Relaxed structures: amorphous SiO2/HfO2 with an oxide layer of 75% Li and 25% Mg

Each slab has the added oxide between SiO2 below and HfO2 above. Learned potentials melted, quenched and relaxed it. DFT then relaxed only its middle, for up to 12 steps.

A slab (Hf24Li6Mg2O101Si24), relaxed in r2SCAN:
157
Lattice="10.5 0 0 0 10.5 0 0 0 28" pbc="T T F"
O 7.371 4.934 5.521
O 4.651 5.591 5.493
O 2.756 3.813 5.73
O 6.246 7.569 5.708
O 1.428 1.684 5.769
O 9.384 2.866 5.763
O 9.777 0.232 6.033
Si 6.162 5.963 6.011
O 4.251 1.66 6.195
Si 10.389 1.69 6.337
Si 8.045 3.649 6.35
Si 3.29 5.213 6.312
O 2.093 6.323 6.324
O 6.211 10.37 6.334
Si 2.782 2.344 6.417
O 6.855 2.518 6.373
O 8.3 8.687 6.481
O 0.492 8.458 6.671
Si 6.706 8.83 6.654
Si 5.757 1.38 6.809
Si 9.676 9.382 6.917
Si 1.117 7.121 7.363
O 6.214 5.723 7.616
O 8.59 4.231 7.79
O 3.717 4.89 7.842
O 10.267 6.33 7.849
O 10.495 1.789 7.969
O 2.528 2.356 8.036
O 6.161 8.542 8.151
O 5.701 1.542 8.421
O 9.468 9.701 8.487
Si 9.78 4.975 8.615
Si 5.046 5.304 8.648
O 2.06 7.514 8.634
O 0.676 4.146 8.653
Si 1.121 2.605 8.81
O 5.456 3.978 9.526
O 5.35 6.57 9.748
Si 6.21 8.066 9.671
Si 5.568 2.357 9.785
O 7.816 8.245 10.036
Si 9.147 9.242 9.98
O 9.266 5.087 10.123
Si 1.557 7.851 10.218
O 1.245 1.967 10.285
O 0.026 8.483 10.4
O 6.979 2.102 10.57
O 5.308 8.989 10.624
O 8.835 0.171 10.743
O 4.346 1.818 10.663
O 2.635 8.942 10.77
Li 7.742 4.191 10.973
O 1.579 6.537 11.134
Si 7.847 1.162 11.592
Mg 0.084 5.372 11.56
Li 5.03 6.303 11.73
Si 4.017 8.971 11.658
Si 1.263 2.114 11.887
O 0.846 3.632 12.235
Si 4.212 1.504 12.279
O 6.545 5.26 12.402
O 4.052 10.396 12.445
O 8.51 2.417 12.454
O 7.082 0.102 12.559
O 0.5 0.885 12.62
O 4.082 7.684 12.615
O 7.205 7.886 12.6
O 2.725 2.165 12.667
O 9.18 6.091 12.73
Li 2.308 6.98 12.913
Si 7.599 6.338 12.995
O 5.326 2.255 13.075
Si 7.672 9.291 13.334
O 9.301 9.443 13.339
Si 10.287 0.139 13.9
Mg 5.763 3.908 13.891
O 1.131 5.835 14.012
Si 8.816 2.708 14.072
Hf 1.896 3.996 14.119
O 9.916 3.854 14.364
O 3.851 4.318 14.513
O 9.33 1.268 14.582
O 7.591 6.245 14.616
Li 5.939 7.494 14.688
Hf 9.721 5.951 14.782
O 7.066 9.109 14.796
O 7.462 3.204 14.857
O 0.778 10.028 14.99
O 1.845 3.219 15.886
O 9.776 7.521 16.087
O 5.489 7.643 16.515
Hf 3.642 4.077 16.646
O 5.714 4.699 16.608
O 9.195 5.117 16.574
O 2.395 5.646 16.599
O 8.928 10.085 16.669
O 5.508 10.286 16.678
O 2.195 8.408 16.755
Hf 7.184 9.083 16.816
Hf 0.298 9.155 16.777
Hf 7.667 3.773 16.889
Li 0.344 3.833 17.062
Hf 4.011 8.901 17.189
O 9.405 2.661 17.273
O 3.958 2.308 17.593
O 7.053 2.183 17.89
O 7.518 7.485 18.011
Hf 8.992 0.988 18.141
Hf 5.671 6.205 18.075
Hf 9.302 6.43 18.132
Hf 5.397 1.129 18.182
Hf 2.062 6.622 18.22
O 0.341 0.054 18.364
Li 2.304 1.148 18.412
O 0.313 7.756 18.397
O 3.98 7.509 18.547
O 3.951 4.997 18.563
O 7.435 5.007 18.577
O 0.445 5.162 18.609
O 7.278 10.244 18.612
O 3.827 10.275 18.634
O 2.129 0.973 20.26
O 5.624 0.971 20.254
O 9.133 0.974 20.252
O 2.129 6.221 20.256
O 5.627 6.222 20.256
O 9.13 6.225 20.254
O 2.127 3.699 20.45
O 5.624 3.7 20.445
O 9.126 3.702 20.447
O 2.13 8.948 20.448
O 9.129 8.954 20.448
O 5.626 8.95 20.452
Hf 0.376 4.819 20.739
Hf 3.876 4.82 20.741
Hf 7.376 4.819 20.739
Hf 0.38 10.07 20.741
Hf 3.877 10.069 20.745
Hf 7.377 10.067 20.739
Hf 2.127 2.235 21.841
Hf 5.625 2.234 21.835
Hf 9.127 2.233 21.834
Hf 2.127 7.484 21.839
Hf 5.627 7.483 21.84
Hf 9.128 7.486 21.836
O 0.377 0.945 22.211
O 3.878 0.945 22.214
O 7.378 0.944 22.205
O 0.378 6.196 22.208
O 3.877 6.194 22.211
O 7.379 6.195 22.208
O 0.375 3.385 22.265
O 3.877 3.386 22.267
O 7.374 3.384 22.261
O 0.378 8.637 22.266
O 3.876 8.636 22.272
O 7.377 8.635 22.265

A slab (Hf24Li6Mg2O101Si24), relaxed in r2SCAN:
157
Lattice="10.5 0 0 0 10.5 0 0 0 28" pbc="T T F"
O 0.847 8.879 5.29
O 0.932 1.259 5.506
O 0.265 6.257 5.617
O 2.784 7.264 5.632
Si 1.23 7.497 6.06
Si 0.783 10.255 6.141
O 1.045 3.868 6.211
O 5.348 8.243 6.242
O 8.918 4.305 6.279
O 4.71 5.647 6.37
Si 10.377 4.962 6.524
Si 4.135 7.156 6.489
Si 1.398 2.364 6.635
O 9.794 10.191 6.737
O 8.168 1.87 6.861
O 2.973 2.084 6.936
O 4.761 0.127 7.027
O 6.418 3.913 7.057
Si 7.937 3.423 7.234
O 7.31 9.97 7.242
O 2.071 10.156 7.159
Si 5.804 9.42 7.31
Si 8.584 0.428 7.484
Si 3.33 0.616 7.566
Si 5.347 4.935 7.686
O 1.03 7.616 7.69
O 0.608 2.029 8.016
O 3.703 7.353 8.048
O 10.328 5.417 8.086
O 4.253 4.157 8.595
O 5.888 6.121 8.708
O 8.192 3.64 8.807
O 5.713 8.797 8.814
Si 0.256 6.779 8.855
O 9.165 0.664 9.006
Si 4.938 7.411 9.105
O 3.46 0.611 9.173
Si 10.459 1.575 9.419
O 9.473 7.378 9.585
Li 8.186 5.914 9.849
O 1.496 6.507 9.887
O 2.544 2.814 10.093
Si 3.842 3.779 10.139
O 1.047 0.698 10.213
Si 8.336 3.061 10.336
Si 2.566 1.221 10.372
O 9.947 2.746 10.389
O 4.132 7.403 10.504
O 7.442 1.843 10.706
Si 2.748 6.56 10.884
Mg 9.512 8.867 10.865
O 3.358 5.073 11.012
O 4.972 3.228 11.101
O 8.045 4.419 11.226
O 0.694 8.985 11.682
O 3.206 0.895 11.818
Mg 6.029 1.872 11.928
O 7.959 9.092 11.864
O 2.277 7 12.347
Li 4.768 4.717 12.355
O 6.469 5.708 12.732
Si 7.656 4.517 12.845
Si 1.554 8.376 12.828
O 6.4 0.437 13.237
Si 7.347 9.562 13.227
Si 2.715 0.434 13.312
O 2.873 9.294 13.344
O 6.904 3.146 13.378
O 1.187 0.684 13.636
O 8.974 4.885 13.642
O 6.331 8.342 13.782
Si 5.988 6.732 13.941
O 4.367 6.672 14.049
O 9.382 2.195 14.1
O 0.726 7.991 14.168
O 3.73 1.169 14.364
O 1.613 4.848 14.394
Li 4.417 8.774 14.415
O 8.409 10.176 14.351
Hf 7.542 1.54 14.675
Hf 10.424 3.94 14.746
Hf 10.446 0.813 15.205
O 6.677 6.147 15.23
Hf 2.888 6.043 15.352
Si 0.065 7.94 15.64
O 9.009 7.676 15.789
Si 4.361 0.882 15.853
O 0.896 2.333 15.87
O 5.925 1.471 16.025
O 4.348 9.787 16.049
O 3.8 4.644 16.272
O 0.293 9.46 16.332
O 8.787 1.345 16.409
O 9.888 4.642 16.41
O 0.987 6.9 16.483
Li 2.501 3.184 16.656
Hf 7.372 7.073 16.808
O 3.62 7.186 16.878
O 3.742 1.714 17.108
O 6.41 8.569 17.613
O 6.071 5.713 17.77
Hf 4.358 8.799 17.948
O 7.349 3.143 18.041
O 2.029 4.818 18.135
Hf 0.154 5.391 18.062
O 8.522 6.105 18.131
Hf 5.683 1.851 18.219
Hf 3.97 5.443 18.21
O 2.447 9.594 18.246
Hf 8.903 1.805 18.38
Hf 0.655 9.061 18.385
O 7.298 0.722 18.655
Li 2.957 0.913 18.804
O 10.168 0.207 18.947
O 4.794 0.163 18.989
O 4.986 3.688 19.018
O 9.818 3.685 19.008
Hf 7.288 4.853 18.986
O 0.11 7.25 19.028
O 4.535 7.175 19.146
Li 7.212 9.418 19.173
O 3.416 1.919 20.66
O 8.663 1.918 20.657
O 3.411 5.411 20.663
O 8.66 5.411 20.664
O 3.414 8.91 20.664
O 8.662 8.908 20.662
O 0.688 1.914 20.857
O 5.94 1.913 20.852
O 0.686 5.413 20.866
O 5.937 5.412 20.86
O 0.688 8.91 20.86
O 5.938 8.911 20.857
Hf 4.826 0.163 21.146
Hf 10.076 0.163 21.144
Hf 4.822 3.662 21.145
Hf 10.073 3.662 21.149
Hf 4.823 7.16 21.147
Hf 10.073 7.162 21.153
Hf 2.16 1.913 22.244
Hf 7.41 1.913 22.241
Hf 2.159 5.411 22.249
Hf 7.408 5.411 22.247
Hf 2.159 8.911 22.248
Hf 7.408 8.91 22.245
O 3.454 0.164 22.616
O 8.702 0.165 22.611
O 3.451 3.662 22.619
O 8.702 3.661 22.621
O 3.451 7.161 22.617
O 8.7 7.162 22.623
O 1.013 0.163 22.671
O 6.263 0.164 22.67
O 1.011 3.66 22.676
O 6.261 3.661 22.67
O 1.01 7.164 22.68
O 6.26 7.163 22.673
